Relaxed structures from a DFT study of OH adsorbed on Rh(111)

They can include metastable forms and reference structures, such as a clean host or a free molecule. Learned potentials proposed many of the starting structures, and made any amorphous part.

A slab (HORh64), relaxed in rev-vdW-DF2 with the first 32 atoms held:
66
Lattice="10.7803 0 0 -5.3901 9.336 0 0 0 22.5" pbc="T T F"
Rh 0 1.556 6
Rh 2.695 1.556 6
Rh 5.39 1.556 6
Rh 8.085 1.556 6
Rh -1.347 3.89 6
Rh 1.347 3.89 6
Rh 4.043 3.89 6
Rh 6.738 3.89 6
Rh -2.695 6.224 6
Rh 0 6.224 6
Rh 2.695 6.224 6
Rh 5.39 6.224 6
Rh -4.043 8.558 6
Rh -1.348 8.558 6
Rh 1.348 8.558 6
Rh 4.043 8.558 6
Rh 1.347 0.778 8.2
Rh 4.043 0.778 8.2
Rh 6.738 0.778 8.2
Rh 9.433 0.778 8.2
Rh 0 3.112 8.2
Rh 2.695 3.112 8.2
Rh 5.39 3.112 8.2
Rh 8.085 3.112 8.2
Rh -1.347 5.446 8.2
Rh 1.347 5.446 8.2
Rh 4.043 5.446 8.2
Rh 6.738 5.446 8.2
Rh -2.695 7.78 8.2
Rh 0 7.78 8.2
Rh 2.695 7.78 8.2
Rh 5.39 7.78 8.2
Rh 2.69 0.003 10.359
Rh 5.385 0.001 10.361
Rh 8.082 0.004 10.362
Rh 10.774 0.002 10.364
Rh 1.343 2.338 10.364
Rh 6.733 2.338 10.364
Rh 9.429 2.336 10.365
Rh 4.038 2.361 10.402
Rh -0.005 4.669 10.362
Rh 2.692 4.671 10.359
Rh 5.384 4.671 10.358
Rh 8.079 4.67 10.364
Rh -1.351 7.006 10.361
Rh 1.366 6.991 10.399
Rh 4.038 7.003 10.359
Rh 6.712 6.992 10.402
Rh -0.003 1.558 12.532
Rh 2.686 1.551 12.53
Rh 5.388 1.55 12.532
Rh 8.076 1.559 12.532
Rh -1.354 3.896 12.532
Rh 1.307 3.877 12.527
Rh 6.765 3.874 12.527
Rh -2.691 6.229 12.532
Rh -0.019 6.229 12.532
Rh -4.043 8.568 12.53
Rh -1.354 8.562 12.529
Rh 1.333 8.572 12.532
Rh 4.034 8.6 12.527
Rh 4.037 3.851 12.566
Rh 5.421 6.249 12.567
Rh 2.648 6.252 12.568
O 4.023 5.456 13.994
H 4.008 5.463 14.968

A slab (HORh64), relaxed in rev-vdW-DF2 with the first 32 atoms held:
66
Lattice="10.7803 0 0 -5.3901 9.336 0 0 0 22.5" pbc="T T F"
Rh 0 1.556 6
Rh 2.695 1.556 6
Rh 5.39 1.556 6
Rh 8.085 1.556 6
Rh -1.347 3.89 6
Rh 1.347 3.89 6
Rh 4.043 3.89 6
Rh 6.738 3.89 6
Rh -2.695 6.224 6
Rh 0 6.224 6
Rh 2.695 6.224 6
Rh 5.39 6.224 6
Rh -4.043 8.558 6
Rh -1.348 8.558 6
Rh 1.348 8.558 6
Rh 4.043 8.558 6
Rh 1.347 0.778 8.2
Rh 4.043 0.778 8.2
Rh 6.738 0.778 8.2
Rh 9.433 0.778 8.2
Rh 0 3.112 8.2
Rh 2.695 3.112 8.2
Rh 5.39 3.112 8.2
Rh 8.085 3.112 8.2
Rh -1.347 5.446 8.2
Rh 1.347 5.446 8.2
Rh 4.043 5.446 8.2
Rh 6.738 5.446 8.2
Rh -2.695 7.78 8.2
Rh 0 7.78 8.2
Rh 2.695 7.78 8.2
Rh 5.39 7.78 8.2
Rh 2.689 0.003 10.364
Rh 5.382 0.001 10.368
Rh 8.073 0.007 10.367
Rh 10.766 0.008 10.36
Rh 1.341 2.337 10.363
Rh 4.039 2.336 10.363
Rh 6.733 2.341 10.368
Rh -1.353 2.36 10.402
Rh -2.694 4.669 10.373
Rh -0.005 4.671 10.357
Rh 2.689 4.672 10.363
Rh 5.385 4.672 10.364
Rh -1.348 7 10.373
Rh 1.322 6.994 10.402
Rh 4.028 7.01 10.36
Rh 6.734 7.004 10.353
Rh -0.001 1.546 12.53
Rh 2.693 1.552 12.529
Rh 5.387 1.558 12.531
Rh 8.076 1.568 12.534
Rh 1.39 3.865 12.516
Rh 4.045 3.894 12.529
Rh 6.714 3.895 12.535
Rh 2.703 6.23 12.53
Rh 5.372 6.234 12.526
Rh -2.759 6.261 12.504
Rh -4.061 8.569 12.526
Rh -1.364 8.576 12.535
Rh 1.333 8.56 12.534
Rh 4.032 8.564 12.529
Rh -1.338 3.893 12.593
Rh 0.003 6.214 12.593
O -0.688 5.065 14.215
H -1.428 5.493 14.694

A slab (HORh64), relaxed in rev-vdW-DF2 with the first 32 atoms held:
66
Lattice="10.7803 0 0 -5.3901 9.336 0 0 0 22.5" pbc="T T F"
Rh 0 1.556 6
Rh 2.695 1.556 6
Rh 5.39 1.556 6
Rh 8.085 1.556 6
Rh -1.347 3.89 6
Rh 1.347 3.89 6
Rh 4.043 3.89 6
Rh 6.738 3.89 6
Rh -2.695 6.224 6
Rh 0 6.224 6
Rh 2.695 6.224 6
Rh 5.39 6.224 6
Rh -4.043 8.558 6
Rh -1.348 8.558 6
Rh 1.348 8.558 6
Rh 4.043 8.558 6
Rh 1.347 0.778 8.2
Rh 4.043 0.778 8.2
Rh 6.738 0.778 8.2
Rh 9.433 0.778 8.2
Rh 0 3.112 8.2
Rh 2.695 3.112 8.2
Rh 5.39 3.112 8.2
Rh 8.085 3.112 8.2
Rh -1.347 5.446 8.2
Rh 1.347 5.446 8.2
Rh 4.043 5.446 8.2
Rh 6.738 5.446 8.2
Rh -2.695 7.78 8.2
Rh 0 7.78 8.2
Rh 2.695 7.78 8.2
Rh 5.39 7.78 8.2
Rh 2.688 0.003 10.365
Rh 5.385 0.004 10.365
Rh 8.08 0.003 10.363
Rh 10.775 0.008 10.367
Rh -1.351 2.34 10.37
Rh 1.341 2.34 10.366
Rh 4.034 2.335 10.366
Rh 6.734 2.334 10.365
Rh -2.679 4.658 10.399
Rh -0.006 4.669 10.361
Rh 2.671 4.657 10.398
Rh 5.385 4.665 10.37
Rh -1.353 7.005 10.359
Rh 1.344 7.003 10.361
Rh 4.037 6.995 10.36
Rh 6.734 6.994 10.36
Rh -0.005 1.503 12.515
Rh 2.7 1.546 12.531
Rh 8.065 1.547 12.53
Rh 5.382 1.563 12.534
Rh 4.03 3.89 12.534
Rh 6.736 3.888 12.534
Rh -2.712 6.24 12.532
Rh 2.697 6.235 12.529
Rh 5.383 6.223 12.532
Rh -0.011 6.284 12.514
Rh -4.05 8.55 12.527
Rh 4.034 8.55 12.527
Rh -1.358 8.568 12.53
Rh 1.346 8.567 12.532
Rh -1.353 3.912 12.597
Rh 1.338 3.91 12.597
O -0.009 3.67 14.195
H -0.006 4.465 14.767

A slab (HORh64), relaxed in rev-vdW-DF2 with the first 32 atoms held:
66
Lattice="10.7803 0 0 -5.3901 9.336 0 0 0 22.5" pbc="T T F"
Rh 0 1.556 6
Rh 2.695 1.556 6
Rh 5.39 1.556 6
Rh 8.085 1.556 6
Rh -1.347 3.89 6
Rh 1.347 3.89 6
Rh 4.043 3.89 6
Rh 6.738 3.89 6
Rh -2.695 6.224 6
Rh 0 6.224 6
Rh 2.695 6.224 6
Rh 5.39 6.224 6
Rh -4.043 8.558 6
Rh -1.348 8.558 6
Rh 1.348 8.558 6
Rh 4.043 8.558 6
Rh 1.347 0.778 8.2
Rh 4.043 0.778 8.2
Rh 6.738 0.778 8.2
Rh 9.433 0.778 8.2
Rh 0 3.112 8.2
Rh 2.695 3.112 8.2
Rh 5.39 3.112 8.2
Rh 8.085 3.112 8.2
Rh -1.347 5.446 8.2
Rh 1.347 5.446 8.2
Rh 4.043 5.446 8.2
Rh 6.738 5.446 8.2
Rh -2.695 7.78 8.2
Rh 0 7.78 8.2
Rh 2.695 7.78 8.2
Rh 5.39 7.78 8.2
Rh 5.385 0.003 10.34
Rh 10.775 0.001 10.366
Rh 1.351 2.332 10.353
Rh 4.051 2.331 10.381
Rh 6.724 2.331 10.382
Rh 9.424 2.335 10.356
Rh -0.005 4.675 10.356
Rh 2.692 4.672 10.366
Rh 5.386 4.671 10.364
Rh 8.077 4.673 10.363
Rh -1.352 7.015 10.382
Rh 1.346 7.016 10.378
Rh 4.039 7.004 10.363
Rh 6.733 7.004 10.364
Rh -2.689 9.33 10.381
Rh 2.682 9.331 10.378
Rh -0.007 1.562 12.525
Rh 2.655 1.579 12.523
Rh 8.111 1.575 12.52
Rh -1.353 3.893 12.523
Rh 1.339 3.892 12.525
Rh 4.034 3.905 12.532
Rh 6.731 3.903 12.531
Rh -2.71 6.223 12.531
Rh -0.003 6.192 12.52
Rh 2.696 6.222 12.532
Rh 5.384 6.228 12.533
Rh -4.061 8.558 12.531
Rh 4.045 8.558 12.532
Rh 5.382 1.575 12.572
Rh -1.368 8.555 12.571
Rh 1.353 8.554 12.574
O 5.394 0.001 14.05
H 5.415 0 15.025

A slab (HORh64), relaxed in rev-vdW-DF2 with the first 32 atoms held:
66
Lattice="10.7803 0 0 -5.3901 9.336 0 0 0 22.5" pbc="T T F"
Rh 0 1.556 6
Rh 2.695 1.556 6
Rh 5.39 1.556 6
Rh 8.085 1.556 6
Rh -1.347 3.89 6
Rh 1.347 3.89 6
Rh 4.043 3.89 6
Rh 6.738 3.89 6
Rh -2.695 6.224 6
Rh 0 6.224 6
Rh 2.695 6.224 6
Rh 5.39 6.224 6
Rh -4.043 8.558 6
Rh -1.348 8.558 6
Rh 1.348 8.558 6
Rh 4.043 8.558 6
Rh 1.347 0.778 8.2
Rh 4.043 0.778 8.2
Rh 6.738 0.778 8.2
Rh 9.433 0.778 8.2
Rh 0 3.112 8.2
Rh 2.695 3.112 8.2
Rh 5.39 3.112 8.2
Rh 8.085 3.112 8.2
Rh -1.347 5.446 8.2
Rh 1.347 5.446 8.2
Rh 4.043 5.446 8.2
Rh 6.738 5.446 8.2
Rh -2.695 7.78 8.2
Rh 0 7.78 8.2
Rh 2.695 7.78 8.2
Rh 5.39 7.78 8.2
Rh 2.69 0.001 10.362
Rh 5.387 0.004 10.363
Rh 8.079 0.002 10.365
Rh 10.776 0.003 10.359
Rh 4.037 2.338 10.365
Rh 6.733 2.336 10.365
Rh 9.428 2.339 10.365
Rh 1.343 2.361 10.403
Rh -0.004 4.672 10.359
Rh 2.689 4.672 10.358
Rh 5.384 4.67 10.365
Rh 8.08 4.669 10.363
Rh -1.33 6.992 10.399
Rh 1.343 7.003 10.359
Rh 4.017 6.992 10.402
Rh 6.734 7.006 10.362
Rh 2.693 1.55 12.532
Rh -0.009 1.551 12.53
Rh 5.381 1.559 12.532
Rh 8.082 1.558 12.532
Rh -1.389 3.877 12.527
Rh 4.07 3.874 12.527
Rh 6.731 3.896 12.532
Rh -2.714 6.229 12.532
Rh 5.395 6.229 12.532
Rh -4.049 8.562 12.53
Rh -1.362 8.572 12.532
Rh 1.338 8.6 12.527
Rh 4.043 8.568 12.53
Rh 1.341 3.851 12.566
Rh 2.727 6.248 12.566
Rh -0.049 6.251 12.569
O 1.331 5.455 13.993
H 1.317 5.457 14.967
